Relaxed structures from a DFT study of Al(CH3CH(CH2)CH3)2Cp adsorbed on Al-terminated θ-CuAl2(001)

They can include metastable forms and reference structures, such as a clean host or a free molecule. Learned potentials proposed many of the starting structures, and made any amorphous part.

A slab (Al81C13Cu30H23), relaxed in rev-vdW-DF2 with the first 60 atoms held:
147
Lattice="13.5152 0 0 0 13.5152 0 0 0 27.5" pbc="T T F"
Al 2.275 0.068 6
Al 5.474 0.428 6
Al 13.447 2.275 6
Al 3.131 2.635 6
Al 7.681 2.771 6
Al 10.88 3.131 6
Al 5.338 4.978 6
Al 8.537 5.338 6
Al 13.087 5.474 6
Al 2.771 5.834 6
Al 10.744 7.681 6
Al 0.428 8.041 6
Al 4.978 8.177 6
Al 8.177 8.537 6
Al 2.635 10.384 6
Al 5.834 10.744 6
Al 10.384 10.88 6
Al 0.068 11.24 6
Al 8.041 13.087 6
Al 11.24 13.447 6
Cu 0 0 7.218
Cu 9.461 1.352 7.218
Cu 5.406 2.703 7.218
Cu 1.352 4.055 7.218
Cu 10.812 5.406 7.218
Cu 6.758 6.758 7.218
Cu 2.703 8.109 7.218
Cu 12.164 9.461 7.218
Cu 8.109 10.812 7.218
Cu 4.055 12.164 7.218
Al 3.987 0.924 8.435
Al 7.186 1.284 8.435
Al 11.736 1.419 8.435
Al 1.419 1.779 8.435
Al 9.393 3.627 8.435
Al 12.591 3.987 8.435
Al 3.627 4.122 8.435
Al 6.826 4.482 8.435
Al 1.284 6.33 8.435
Al 4.482 6.69 8.435
Al 9.033 6.826 8.435
Al 12.232 7.186 8.435
Al 6.69 9.033 8.435
Al 9.889 9.393 8.435
Al 0.924 9.529 8.435
Al 4.122 9.889 8.435
Al 12.096 11.736 8.435
Al 1.779 12.096 8.435
Al 6.33 12.232 8.435
Al 9.529 12.591 8.435
Cu 0 0 9.653
Cu 9.461 1.352 9.653
Cu 5.406 2.703 9.653
Cu 1.352 4.055 9.653
Cu 10.812 5.406 9.653
Cu 6.758 6.758 9.653
Cu 2.703 8.109 9.653
Cu 12.164 9.461 9.653
Cu 8.109 10.812 9.653
Cu 4.055 12.164 9.653
Al 2.275 0.094 10.806
Al 13.388 2.285 10.786
Al 3.113 2.631 10.801
Al 7.693 2.757 10.809
Al 5.32 4.986 10.808
Al 8.54 5.29 10.805
Al 13.078 5.489 10.828
Al 2.78 5.836 10.817
Al 10.734 7.682 10.812
Al 0.422 8.031 10.821
Al 4.989 8.218 10.818
Al 8.206 8.534 10.803
Al 2.61 10.403 10.809
Al 5.842 10.76 10.811
Al 10.379 10.902 10.81
Al 0.054 11.242 10.843
Al 11.207 13.422 10.79
Al 5.542 0.423 10.876
Al 10.836 3.116 10.865
Al 8.047 13.077 10.943
Cu 9.425 1.309 12.12
Cu 5.397 2.711 12.111
Cu 1.323 4.071 12.123
Cu 10.795 5.383 12.138
Cu 6.763 6.775 12.131
Cu 2.715 8.126 12.13
Cu 12.166 9.467 12.127
Cu 8.133 10.818 12.101
Cu 4.063 12.204 12.128
Cu 13.493 13.505 12.113
Al 3.84 1 13.042
Al 6.975 4.488 12.989
Al 11.912 11.791 13.048
Al 11.687 1.345 13.131
Al 1.343 1.801 13.116
Al 12.55 3.859 13.066
Al 3.61 4.15 13.091
Al 1.228 6.369 13.092
Al 4.467 6.631 13.086
Al 9.062 6.885 13.079
Al 12.246 7.181 13.103
Al 6.678 9.067 13.087
Al 9.887 9.373 13.095
Al 0.944 9.592 13.088
Al 4.178 9.903 13.077
Al 1.769 12.077 13.09
Al 6.303 12.155 13.169
Al 7.339 1.79 13.373
Al 9.626 3.517 13.36
Al 9.425 12.637 13.414
C 6.929 12.919 14.948
C 6.902 0.944 15.165
C 8.421 12.592 15.229
H 8.732 5.954 15.252
H 5.916 1.335 15.463
H 8.616 11.557 15.555
H 6.297 12.437 15.729
Al 9.631 3.106 15.954
C 8.835 0.097 16.2
C 7.987 1.169 16.18
H 10.953 5.671 16.33
H 12.098 3.214 16.396
C 8.776 5.931 16.374
H 10.425 7.367 16.434
H 7.396 4.27 16.541
H 6.732 6.676 16.54
H 7.968 7.963 16.486
H 11.619 1.543 16.623
H 9.712 0.001 16.842
C 8.449 4.493 16.802
C 10.195 6.342 16.77
C 11.323 2.581 16.875
C 7.747 6.951 16.867
H 7.921 1.939 16.958
H 8.512 4.427 17.908
H 10.314 6.31 17.866
H 7.748 6.995 17.969
C 11.384 2.783 18.4
H 13.509 3.295 18.431
H 11.078 3.823 18.623
H 13.166 1.575 18.727
H 9.38 1.992 18.825
C 12.813 2.601 18.926
H 10.69 0.794 18.954
C 10.425 1.848 19.141
H 12.872 2.774 20.013
H 10.467 2.012 20.228

A slab (Al81C13Cu30H23), relaxed in rev-vdW-DF2 with the first 60 atoms held:
147
Lattice="13.5152 0 0 0 13.5152 0 0 0 27.5" pbc="T T F"
Al 2.275 0.068 6
Al 5.474 0.428 6
Al 13.447 2.275 6
Al 3.131 2.635 6
Al 7.681 2.771 6
Al 10.88 3.131 6
Al 5.338 4.978 6
Al 8.537 5.338 6
Al 13.087 5.474 6
Al 2.771 5.834 6
Al 10.744 7.681 6
Al 0.428 8.041 6
Al 4.978 8.177 6
Al 8.177 8.537 6
Al 2.635 10.384 6
Al 5.834 10.744 6
Al 10.384 10.88 6
Al 0.068 11.24 6
Al 8.041 13.087 6
Al 11.24 13.447 6
Cu 0 0 7.218
Cu 9.461 1.352 7.218
Cu 5.406 2.703 7.218
Cu 1.352 4.055 7.218
Cu 10.812 5.406 7.218
Cu 6.758 6.758 7.218
Cu 2.703 8.109 7.218
Cu 12.164 9.461 7.218
Cu 8.109 10.812 7.218
Cu 4.055 12.164 7.218
Al 3.987 0.924 8.435
Al 7.186 1.284 8.435
Al 11.736 1.419 8.435
Al 1.419 1.779 8.435
Al 9.393 3.627 8.435
Al 12.591 3.987 8.435
Al 3.627 4.122 8.435
Al 6.826 4.482 8.435
Al 1.284 6.33 8.435
Al 4.482 6.69 8.435
Al 9.033 6.826 8.435
Al 12.232 7.186 8.435
Al 6.69 9.033 8.435
Al 9.889 9.393 8.435
Al 0.924 9.529 8.435
Al 4.122 9.889 8.435
Al 12.096 11.736 8.435
Al 1.779 12.096 8.435
Al 6.33 12.232 8.435
Al 9.529 12.591 8.435
Cu 0 0 9.653
Cu 9.461 1.352 9.653
Cu 5.406 2.703 9.653
Cu 1.352 4.055 9.653
Cu 10.812 5.406 9.653
Cu 6.758 6.758 9.653
Cu 2.703 8.109 9.653
Cu 12.164 9.461 9.653
Cu 8.109 10.812 9.653
Cu 4.055 12.164 9.653
Al 2.275 0.062 10.836
Al 5.479 0.42 10.822
Al 13.434 2.272 10.806
Al 3.111 2.609 10.801
Al 7.682 2.773 10.813
Al 10.891 3.104 10.798
Al 5.295 4.997 10.806
Al 8.522 5.301 10.797
Al 2.745 5.848 10.818
Al 10.744 7.679 10.797
Al 4.988 8.211 10.795
Al 8.207 8.53 10.83
Al 2.619 10.384 10.803
Al 5.829 10.742 10.812
Al 10.41 10.908 10.787
Al 0.101 11.214 10.793
Al 8.02 13.088 10.824
Al 11.244 13.428 10.799
Al 13.104 5.513 10.856
Al 0.44 8.016 10.901
Cu 9.447 1.33 12.12
Cu 5.401 2.702 12.122
Cu 1.33 4.088 12.148
Cu 10.796 5.36 12.088
Cu 6.789 6.765 12.135
Cu 2.702 8.125 12.115
Cu 12.199 9.437 12.11
Cu 8.119 10.812 12.129
Cu 4.039 12.175 12.128
Cu 0.019 13.497 12.116
Al 12.535 3.819 13.022
Al 9.915 9.387 13.032
Al 3.921 0.951 13.09
Al 7.16 1.229 13.095
Al 11.716 1.345 13.126
Al 1.438 1.776 13.094
Al 9.367 3.605 13.099
Al 3.657 4.141 13.07
Al 6.886 4.452 13.07
Al 4.526 6.679 13.072
Al 9.1 6.863 13.071
Al 12.192 7.133 13.06
Al 6.602 9.07 13.072
Al 4.123 9.909 13.099
Al 12.129 11.709 13.098
Al 1.727 11.921 13.058
Al 6.328 12.257 13.106
Al 9.636 12.556 13.062
Al 0.88 9.441 13.299
Al 1.782 6.205 13.405
C 12.832 6.695 14.934
C 0.851 6.819 15.091
H 12.448 5.693 15.19
H 7.561 6.197 15.223
C 0.979 8.302 15.383
Al 10.185 8.225 15.578
H 1.938 8.79 15.589
H 8.619 10.306 15.632
H 10.289 10.851 15.727
C 12.201 7.824 15.787
C 13.292 8.816 15.826
H 1.237 6.253 15.968
H 7.137 8.471 16.141
C 9.59 10.081 16.113
H 9.84 5.751 16.186
H 13.183 9.824 16.24
C 7.768 6.377 16.3
C 9.268 6.662 16.452
H 5.828 7.345 16.574
H 7.931 4.239 16.712
C 6.898 7.564 16.72
H 6.278 4.882 16.893
H 12.08 7.494 16.854
C 7.346 5.109 17.049
H 9.486 6.825 17.532
H 7.784 11.697 17.451
H 9.387 12.463 17.544
C 9.443 10.288 17.637
H 7.051 7.8 17.787
C 8.771 11.634 17.933
H 8.79 9.492 18.042
H 11.489 10.956 17.955
H 7.513 5.227 18.133
H 11.264 9.21 18.226
C 10.793 10.198 18.353
H 8.635 11.791 19.015
H 10.687 10.377 19.433

A slab (Al81C13Cu30H23), relaxed in rev-vdW-DF2 with the first 60 atoms held:
147
Lattice="13.5152 0 0 0 13.5152 0 0 0 27.5" pbc="T T F"
Al 2.275 0.068 6
Al 5.474 0.428 6
Al 13.447 2.275 6
Al 3.131 2.635 6
Al 7.681 2.771 6
Al 10.88 3.131 6
Al 5.338 4.978 6
Al 8.537 5.338 6
Al 13.087 5.474 6
Al 2.771 5.834 6
Al 10.744 7.681 6
Al 0.428 8.041 6
Al 4.978 8.177 6
Al 8.177 8.537 6
Al 2.635 10.384 6
Al 5.834 10.744 6
Al 10.384 10.88 6
Al 0.068 11.24 6
Al 8.041 13.087 6
Al 11.24 13.447 6
Cu 0 0 7.218
Cu 9.461 1.352 7.218
Cu 5.406 2.703 7.218
Cu 1.352 4.055 7.218
Cu 10.812 5.406 7.218
Cu 6.758 6.758 7.218
Cu 2.703 8.109 7.218
Cu 12.164 9.461 7.218
Cu 8.109 10.812 7.218
Cu 4.055 12.164 7.218
Al 3.987 0.924 8.435
Al 7.186 1.284 8.435
Al 11.736 1.419 8.435
Al 1.419 1.779 8.435
Al 9.393 3.627 8.435
Al 12.591 3.987 8.435
Al 3.627 4.122 8.435
Al 6.826 4.482 8.435
Al 1.284 6.33 8.435
Al 4.482 6.69 8.435
Al 9.033 6.826 8.435
Al 12.232 7.186 8.435
Al 6.69 9.033 8.435
Al 9.889 9.393 8.435
Al 0.924 9.529 8.435
Al 4.122 9.889 8.435
Al 12.096 11.736 8.435
Al 1.779 12.096 8.435
Al 6.33 12.232 8.435
Al 9.529 12.591 8.435
Cu 0 0 9.653
Cu 9.461 1.352 9.653
Cu 5.406 2.703 9.653
Cu 1.352 4.055 9.653
Cu 10.812 5.406 9.653
Cu 6.758 6.758 9.653
Cu 2.703 8.109 9.653
Cu 12.164 9.461 9.653
Cu 8.109 10.812 9.653
Cu 4.055 12.164 9.653
Al 2.307 0.095 10.789
Al 13.46 2.274 10.842
Al 3.136 2.614 10.811
Al 7.672 2.753 10.815
Al 10.903 3.112 10.809
Al 5.309 4.982 10.804
Al 8.525 5.296 10.818
Al 13.091 5.483 10.821
Al 2.781 5.833 10.813
Al 10.732 7.68 10.816
Al 0.435 8.025 10.826
Al 4.975 8.225 10.802
Al 8.19 8.53 10.813
Al 5.823 10.759 10.811
Al 10.399 10.883 10.803
Al 0.124 11.23 10.785
Al 11.238 13.421 10.806
Al 5.466 0.438 10.942
Al 2.677 10.399 10.863
Al 7.973 13.09 10.874
Cu 0.018 0.011 12.112
Cu 9.448 1.309 12.13
Cu 5.383 2.697 12.101
Cu 1.348 4.049 12.127
Cu 10.799 5.388 12.13
Cu 6.75 6.739 12.133
Cu 2.717 8.132 12.136
Cu 12.188 9.444 12.122
Cu 8.111 10.804 12.115
Cu 4.088 12.206 12.119
Al 1.595 1.725 13.049
Al 6.528 9.023 12.995
Al 9.67 12.513 13.045
Al 11.743 1.438 13.089
Al 9.335 3.611 13.078
Al 12.57 3.923 13.088
Al 3.628 4.145 13.094
Al 6.837 4.446 13.088
Al 1.265 6.334 13.101
Al 4.451 6.634 13.082
Al 9.048 6.883 13.085
Al 12.284 7.147 13.092
Al 9.902 9.365 13.093
Al 0.962 9.658 13.061
Al 12.17 11.714 13.116
Al 1.826 12.172 13.127
Al 7.204 1.341 13.167
Al 4.083 0.882 13.408
Al 3.882 9.995 13.36
Al 6.165 11.712 13.386
C 6.57 0.585 14.95
C 5.082 0.93 15.224
C 6.581 12.561 15.179
H 4.624 7.582 15.296
H 4.898 1.969 15.544
H 7.561 12.165 15.491
H 7.205 1.067 15.729
Al 3.761 10.446 15.942
C 5.483 12.351 16.183
C 4.647 13.432 16.193
H 2.362 7.926 16.269
H 1.282 10.411 16.281
H 2.841 6.217 16.397
C 4.528 7.609 16.413
H 1.789 12.072 16.514
H 5.274 5.558 16.575
H 5.939 9.235 16.645
H 6.542 6.81 16.668
C 3.082 7.236 16.742
H 3.765 0.024 16.826
C 2.05 11.031 16.789
C 4.87 9.04 16.856
C 5.507 6.567 16.956
H 5.521 11.569 16.951
H 2.913 7.271 17.832
H 4.754 9.111 17.957
H 5.464 6.532 18.057
H 13.311 10.319 18.248
C 1.916 10.844 18.31
H 0.114 12.044 18.541
H 2.216 9.808 18.559
C 0.463 11.023 18.767
H 3.895 11.651 18.808
H 2.573 12.842 18.873
C 2.837 11.791 19.082
H 0.356 10.86 19.851
H 2.752 11.638 20.168

A slab (Al81C13Cu30H23), relaxed in rev-vdW-DF2 with the first 60 atoms held:
147
Lattice="13.5152 0 0 0 13.5152 0 0 0 27.5" pbc="T T F"
Al 2.275 0.068 6
Al 5.474 0.428 6
Al 13.447 2.275 6
Al 3.131 2.635 6
Al 7.681 2.771 6
Al 10.88 3.131 6
Al 5.338 4.978 6
Al 8.537 5.338 6
Al 13.087 5.474 6
Al 2.771 5.834 6
Al 10.744 7.681 6
Al 0.428 8.041 6
Al 4.978 8.177 6
Al 8.177 8.537 6
Al 2.635 10.384 6
Al 5.834 10.744 6
Al 10.384 10.88 6
Al 0.068 11.24 6
Al 8.041 13.087 6
Al 11.24 13.447 6
Cu 0 0 7.218
Cu 9.461 1.352 7.218
Cu 5.406 2.703 7.218
Cu 1.352 4.055 7.218
Cu 10.812 5.406 7.218
Cu 6.758 6.758 7.218
Cu 2.703 8.109 7.218
Cu 12.164 9.461 7.218
Cu 8.109 10.812 7.218
Cu 4.055 12.164 7.218
Al 3.987 0.924 8.435
Al 7.186 1.284 8.435
Al 11.736 1.419 8.435
Al 1.419 1.779 8.435
Al 9.393 3.627 8.435
Al 12.591 3.987 8.435
Al 3.627 4.122 8.435
Al 6.826 4.482 8.435
Al 1.284 6.33 8.435
Al 4.482 6.69 8.435
Al 9.033 6.826 8.435
Al 12.232 7.186 8.435
Al 6.69 9.033 8.435
Al 9.889 9.393 8.435
Al 0.924 9.529 8.435
Al 4.122 9.889 8.435
Al 12.096 11.736 8.435
Al 1.779 12.096 8.435
Al 6.33 12.232 8.435
Al 9.529 12.591 8.435
Cu 0 0 9.653
Cu 9.461 1.352 9.653
Cu 5.406 2.703 9.653
Cu 1.352 4.055 9.653
Cu 10.812 5.406 9.653
Cu 6.758 6.758 9.653
Cu 2.703 8.109 9.653
Cu 12.164 9.461 9.653
Cu 8.109 10.812 9.653
Cu 4.055 12.164 9.653
Al 2.266 0.09 10.809
Al 5.456 0.425 10.839
Al 3.103 2.609 10.807
Al 7.684 2.785 10.814
Al 5.308 4.984 10.796
Al 8.538 5.322 10.823
Al 13.085 5.464 10.808
Al 2.781 5.825 10.805
Al 10.718 7.698 10.795
Al 0.42 8.009 10.808
Al 4.983 8.194 10.822
Al 8.19 8.539 10.809
Al 2.617 10.394 10.813
Al 5.822 10.735 10.817
Al 10.392 10.917 10.803
Al 0.089 11.243 10.808
Al 8 13.095 10.788
Al 11.242 13.457 10.811
Al 13.417 2.284 10.915
Al 10.934 3.118 10.857
Cu 13.506 0.018 12.12
Cu 9.448 1.343 12.1
Cu 5.385 2.686 12.123
Cu 1.34 4.043 12.113
Cu 10.806 5.42 12.112
Cu 6.758 6.759 12.132
Cu 2.703 8.11 12.128
Cu 12.169 9.472 12.121
Cu 8.101 10.818 12.116
Cu 4.044 12.173 12.127
Al 9.332 3.628 13.02
Al 3.817 0.967 13.076
Al 7.164 1.224 13.073
Al 3.618 4.134 13.088
Al 6.823 4.47 13.064
Al 1.26 6.341 13.073
Al 4.458 6.619 13.08
Al 9.052 6.911 13.076
Al 12.274 7.194 13.059
Al 6.654 9.048 13.094
Al 9.881 9.384 13.091
Al 0.945 9.594 13.081
Al 4.167 9.884 13.085
Al 12.041 11.753 13.066
Al 1.767 12.086 13.096
Al 6.334 12.268 13.095
Al 9.535 12.582 13.071
Al 11.635 1.259 13.235
Al 1.331 1.817 13.258
Al 12.651 4.249 13.273
H 6.747 2.304 15.224
C 11.919 1.571 15.27
C 12.713 3.803 15.298
C 13.39 1.572 15.477
C 0.336 2.869 15.489
H 8.65 6.082 15.529
H 0.479 0.677 15.64
H 11.386 0.727 15.733
C 11.49 2.976 15.725
H 1.369 3.178 15.668
H 10.412 6.141 15.681
Al 9.6 3.704 15.759
H 12.832 4.782 15.786
H 6.72 4.621 16.122
C 9.503 5.674 16.118
C 6.862 2.442 16.329
H 8.753 1.392 16.44
H 5.157 3.814 16.411
C 8.362 2.408 16.647
H 6.507 0.322 16.707
H 5.023 1.311 16.701
C 6.23 3.793 16.664
H 11.525 2.945 16.854
C 6.088 1.3 16.991
H 8.312 8.008 17.048
H 10.075 8.186 17.21
C 9.358 6.162 17.57
C 9.187 7.684 17.633
H 8.489 2.548 17.742
H 6.327 4.005 17.742
H 8.448 5.703 18.003
H 11.492 6.126 17.999
H 6.142 1.384 18.089
H 10.652 4.622 18.447
C 10.555 5.72 18.417
H 9.057 8.039 18.668
H 10.468 6.075 19.455
